Relaxed structures from a DFT study of these cases:
- the sublimation Zn3(C6H12NO)3(Me)3(s) → Zn3(C6H12NO)3(Me)3(g) (C6H12NO has SMILES CC([O-])=NC(C)(C)C); molecular crystal, 2 formula units per primitive cell
- the sublimation 1/3 Zn3(C6H12NO)3(Me)3(s) → ZnC7H15NO(g) (C6H12NO has SMILES CC([O-])=NC(C)(C)C); molecular crystal, 2 formula units per primitive cell
- solid Zn3(C6H12NO)3(Me)3 (C6H12NO has SMILES CC([O-])=NC(C)(C)C); molecular crystal, 2 formula units per primitive cell
- gaseous Zn3(C6H12NO)3(Me)3 (C6H12NO has SMILES CC([O-])=NC(C)(C)C); 2 formula units per primitive cell
- gaseous ZnC7H15NO, the monomer of Zn3(C6H12NO)3(Me)3 (C6H12NO has SMILES CC([O-])=NC(C)(C)C); 2 formula units per primitive cell

They can include metastable forms, forms that only their symmetry keeps from distorting, and reference structures, such as a clean host or a free molecule. Many lattices were held, and may come from another functional.

The crystal (ZnC7H15NO), relaxed in rev-vdW-DF2 with the lattice free:
{"group": "P-1", "cell": {"a": 9.178, "b": 12.405, "c": 13.313, "alpha": 74.69, "beta": 74.6, "gamma": 71.67}, "sites": [["C", "2i", 0.0097, 0.9937, 0.857], ["C", "2i", 0.0591, 0.2165, 0.6598], ["C", "2i", 0.0621, 0.6673, 0.9329], ["C", "2i", 0.0878, 0.7643, 0.6196], ["C", "2i", 0.1294, 0.2372, 0.8245], ["C", "2i", 0.1823, 0.9788, 0.8137], ["C", "2i", 0.1881, 0.1837, 0.7245], ["C", "2i", 0.2092, 0.4284, 0.4007], ["C", "2i", 0.2577, 0.7, 0.5775], ["C", "2i", 0.2633, 0.9576, 0.5409], ["C", "2i", 0.2722, 0.3707, 0.1315], ["C", "2i", 0.284, 0.5731, 0.636], ["C", "2i", 0.2873, 0.7042, 0.4576], ["C", "2i", 0.3174, 0.0522, 0.2473], ["C", "2i", 0.3255, 0.2309, 0.6544], ["C", "2i", 0.3284, 0.685, 0.1541], ["C", "2i", 0.3776, 0.8513, 0.5875], ["C", "2i", 0.3822, 0.3844, 0.8889], ["C", "2i", 0.447, 0.3479, 0.1131], ["C", "2i", 0.4745, 0.7004, 0.0691], ["C", "2i", 0.4834, 0.8265, 0.0489], ["H", "2i", 0.0079, 0.7142, 0.6192], ["H", "2i", 0.0088, 0.0595, 0.0626], ["H", "2i", 0.015, 0.3116, 0.6405], ["H", "2i", 0.028, 0.2095, 0.8776], ["H", "2i", 0.0337, 0.6129, 0.0117], ["H", "2i", 0.0383, 0.256, 0.0758], ["H", "2i", 0.0388, 0.039, 0.1931], ["H", "2i", 0.0411, 0.8189, 0.2972], ["H", "2i", 0.0498, 0.851, 0.5713], ["H", "2i", 0.0569, 0.9163, 0.141], ["H", "2i", 0.073, 0.6172, 0.8728], ["H", "2i", 0.0739, 0.773, 0.7021], ["H", "2i", 0.0937, 0.3326, 0.8023], ["H", "2i", 0.106, 0.1856, 0.5843], ["H", "2i", 0.1296, 0.3713, 0.429], ["H", "2i", 0.1607, 0.984, 0.603], ["H", "2i", 0.1639, 0.499, 0.3375], ["H", "2i", 0.2026, 0.533, 0.6208], ["H", "2i", 0.2027, 0.4669, 0.468], ["H", "2i", 0.207, 0.6648, 0.4402], ["H", "2i", 0.2211, 0.3688, 0.2163], ["H", "2i", 0.2215, 0.4568, 0.0863], ["H", "2i", 0.2216, 0.7417, 0.1263], ["H", "2i", 0.2218, 0.9428, 0.4768], ["H", "2i", 0.2233, 0.2123, 0.8698], ["H", "2i", 0.2268, 0.1217, 0.2829], ["H", "2i", 0.2385, 0.3066, 0.1057], ["H", "2i", 0.2648, 0.5676, 0.7222], ["H", "2i", 0.2702, 0.371, 0.9381], ["H", "2i", 0.2703, 0.7937, 0.4116], ["H", "2i", 0.2858, 0.9697, 0.2846], ["H", "2i", 0.2872, 0.3256, 0.6284], ["H", "2i", 0.3149, 0.0686, 0.1623], ["H", "2i", 0.3207, 0.0285, 0.5092], ["H", "2i", 0.321, 0.5947, 0.1717], ["H", "2i", 0.3316, 0.7069, 0.2284], ["H", "2i", 0.3731, 0.1923, 0.5829], ["H", "2i", 0.3812, 0.8868, 0.0175], ["H", "2i", 0.3841, 0.4743, 0.8821], ["H", "2i", 0.3877, 0.3723, 0.8088], ["H", "2i", 0.405, 0.523, 0.6089], ["H", "2i", 0.4085, 0.6555, 0.4297], ["H", "2i", 0.4104, 0.1603, 0.0096], ["H", "2i", 0.4201, 0.2106, 0.6985], ["H", "2i", 0.4856, 0.8491, 0.1232], ["N", "2i", 0.2536, 0.0571, 0.7536], ["N", "2i", 0.3746, 0.7434, 0.6018], ["N", "2i", 0.4502, 0.6786, 0.9718], ["O", "2i", 0.2754, 0.8749, 0.8336], ["O", "2i", 0.4913, 0.6454, 0.8107], ["O", "2i", 0.4962, 0.8667, 0.6147], ["Zn", "2i", 0.2546, 0.7129, 0.9137], ["Zn", "2i", 0.4227, 0.3402, 0.3491], ["Zn", "2i", 0.4761, 0.957, 0.7298]]}

A free molecule (21 C, 45 H, 3 N, 3 O and 3 Zn atoms), relaxed in rev-vdW-DF2:
75
pbc="F F F"
H 0.911 -1.309 3.43
H 2.284 -0.792 2.445
H 2.046 -2.532 2.792
H -4.105 2.331 0.079
H -3.49 1.132 -1.089
H -3.137 2.85 -1.336
H 3.333 -0.914 -2.461
H 2.656 -1.28 -0.854
H 2.098 -2.197 -2.27
H -4.464 0.439 3.174
H -4.446 0.731 1.421
H -3.268 -0.393 2.139
H -2.77 3.841 2.89
H -4.186 3.009 3.589
H -4.113 3.326 1.842
H -1.499 0.416 3.728
H -2.706 1.317 4.687
H -1.279 2.165 4.028
H 0.765 -4.21 2.87
H 0.549 -5.746 2.001
H -0.766 -4.539 2.019
H 2.771 -3.777 -0.364
H 2.678 -5.26 0.618
H 2.925 -3.689 1.408
H -0.848 -4.728 -0.486
H 0.536 -5.857 -0.503
H 0.593 -4.357 -1.47
H 3.043 1.794 -0.334
H 4.349 2.475 -1.337
H 4.075 0.724 -1.322
H 3.644 0.609 -3.898
H 4.114 2.325 -3.953
H 2.548 1.803 -4.635
H 1.368 3.531 -3.236
H 2.922 4.049 -2.529
H 1.578 3.548 -1.461
H 2.076 3.205 1.749
H 2.744 1.572 1.968
H 1.805 2.332 3.271
H -3.102 -1.244 -1.942
H -3.47 -1.448 -0.205
H -3.185 -2.871 -1.228
H -2.222 3.055 -3.758
H -2.801 1.372 -3.772
H -1.513 1.879 -4.889
C 0.671 -1.635 1.338
C -1.966 1.909 0.18
C 1.287 -0.233 -2.126
N -1.789 1.76 1.469
N 0.436 -2.644 0.533
N 1.374 1.057 -2.33
O 0.048 -0.531 1.017
O -0.859 1.889 -0.524
O 0.072 -0.72 -2.108
C 1.537 -1.591 2.568
C -3.26 2.075 -0.566
C 2.421 -1.205 -1.928
C -3.807 0.554 2.297
C -3.512 3.047 2.718
C -2.024 1.38 3.826
C 0.327 -4.667 1.971
C 2.402 -4.194 0.585
C 0.251 -4.795 -0.518
C 3.569 1.698 -1.295
C 3.264 1.638 -3.816
C 2.083 3.346 -2.419
C -2.803 1.694 2.538
C 0.872 -4.048 0.673
C 2.584 1.893 -2.46
C 1.872 2.211 2.178
C -2.866 -1.834 -1.041
C -1.905 2.006 -3.869
Zn 0.209 1.467 1.472
Zn -0.952 -1.726 -0.655
Zn -0.577 1.512 -2.527

A free molecule (21 C, 45 H, 3 N, 3 O and 3 Zn atoms), relaxed in rev-vdW-DF2:
75
pbc="F F F"
H 2.005 -2.561 2.806
H 0.861 -1.349 3.445
H 2.242 -0.817 2.48
H -4.074 2.403 0.068
H -3.489 1.183 -1.093
H -3.093 2.89 -1.348
H 3.35 -0.926 -2.429
H 2.647 -1.301 -0.835
H 2.111 -2.209 -2.265
H -4.46 0.816 1.412
H -3.31 -0.34 2.126
H -4.484 0.519 3.163
H -4.142 3.084 3.581
H -4.058 3.4 1.834
H -2.703 3.879 2.886
H -1.524 0.42 3.72
H -2.706 1.353 4.679
H -1.256 2.162 4.021
H 0.496 -5.766 1.993
H -0.812 -4.552 2.005
H 0.713 -4.235 2.869
H 2.748 -3.799 -0.345
H 2.639 -5.285 0.63
H 2.888 -3.718 1.427
H -0.874 -4.73 -0.503
H 0.503 -5.868 -0.511
H 0.578 -4.365 -1.472
H 3.04 1.807 -0.327
H 4.361 2.463 -1.328
H 4.073 0.715 -1.289
H 3.678 0.58 -3.872
H 4.145 2.296 -3.941
H 2.586 1.764 -4.632
H 1.395 3.508 -3.263
H 2.942 4.033 -2.544
H 1.586 3.543 -1.486
H 1.822 2.257 3.291
H 2.096 3.168 1.792
H 2.753 1.525 1.966
H -3.092 -1.213 -1.964
H -3.476 -1.412 -0.23
H -3.208 -2.839 -1.252
H -2.192 3.048 -3.776
H -2.789 1.371 -3.771
H -1.497 1.851 -4.894
C 0.643 -1.655 1.347
C -1.947 1.929 0.174
C 1.3 -0.246 -2.121
N -1.776 1.776 1.462
N 0.411 -2.658 0.536
N 1.389 1.044 -2.331
O 0.028 -0.546 1.026
O -0.838 1.886 -0.529
O 0.083 -0.73 -2.106
C 1.496 -1.62 2.587
C -3.236 2.122 -0.575
C 2.43 -1.22 -1.912
C -3.825 0.62 2.286
C -3.466 3.104 2.712
C -2.023 1.398 3.818
C 0.28 -4.687 1.966
C 2.368 -4.218 0.598
C 0.224 -4.804 -0.526
C 3.575 1.693 -1.281
C 3.294 1.609 -3.804
C 2.101 3.33 -2.436
C -2.792 1.734 2.53
C 0.839 -4.065 0.674
C 2.602 1.877 -2.458
C 1.886 2.165 2.194
C -2.872 -1.807 -1.062
C -1.887 1.994 -3.875
Zn 0.216 1.448 1.475
Zn -0.961 -1.728 -0.661
Zn -0.561 1.502 -2.531

A free molecule (7 C, 15 H, 1 N, 1 O and 1 Zn atoms), relaxed in rev-vdW-DF2:
25
pbc="F F F"
H -1.639 0.285 -2.31
H -1.877 2.064 -2.288
H -2.839 1.023 -1.222
H 1.367 3.118 3.215
H 2.751 3.013 2.101
H 2.398 1.66 3.208
H 0.744 -2.397 -1.778
H 0.021 -0.923 -2.457
H 1.618 -0.844 -1.677
H -1.874 -1.449 0.813
H -1.302 -2.793 -0.211
H -2.084 -1.385 -0.957
H 1.88 -1.157 0.803
H 0.997 -2.704 0.704
H 0.448 -1.436 1.834
O -0.667 2.549 -0.13
C -0.831 1.357 -0.579
N -0.087 0.417 0.008
Zn 0.799 1.676 1.223
C -1.844 1.154 -1.676
C 1.944 2.435 2.575
C 0.624 -1.313 -1.625
C -1.405 -1.699 -0.152
C 0.88 -1.619 0.837
C -0.023 -1.032 -0.258

A free molecule (7 C, 15 H, 1 N, 1 O and 1 Zn atoms), relaxed in rev-vdW-DF2:
25
pbc="F F F"
H -1.629 1.097 -2.597
H -2.568 2.075 -1.453
H -2.523 0.288 -1.287
H 2.441 3.084 2.428
H 3.415 3.025 0.939
H 3.433 1.644 2.071
H 0.578 -1.375 -2.004
H -0.349 -2.752 -1.352
H -1.204 -1.329 -1.98
H -1.439 -0.931 1.803
H -1.623 -2.46 0.9
H -2.423 -0.982 0.321
H 1.896 -1.409 0.159
H 0.871 -2.72 0.807
H 1.06 -1.201 1.724
O -0.264 2.566 -0.551
C -0.715 1.371 -0.688
N -0.016 0.42 -0.065
Zn 1.3 1.675 0.674
C -1.94 1.18 -1.544
C 2.8 2.423 1.625
C -0.315 -1.654 -1.423
C -1.51 -1.369 0.796
C 0.969 -1.628 0.713
C -0.246 -1.036 -0.016
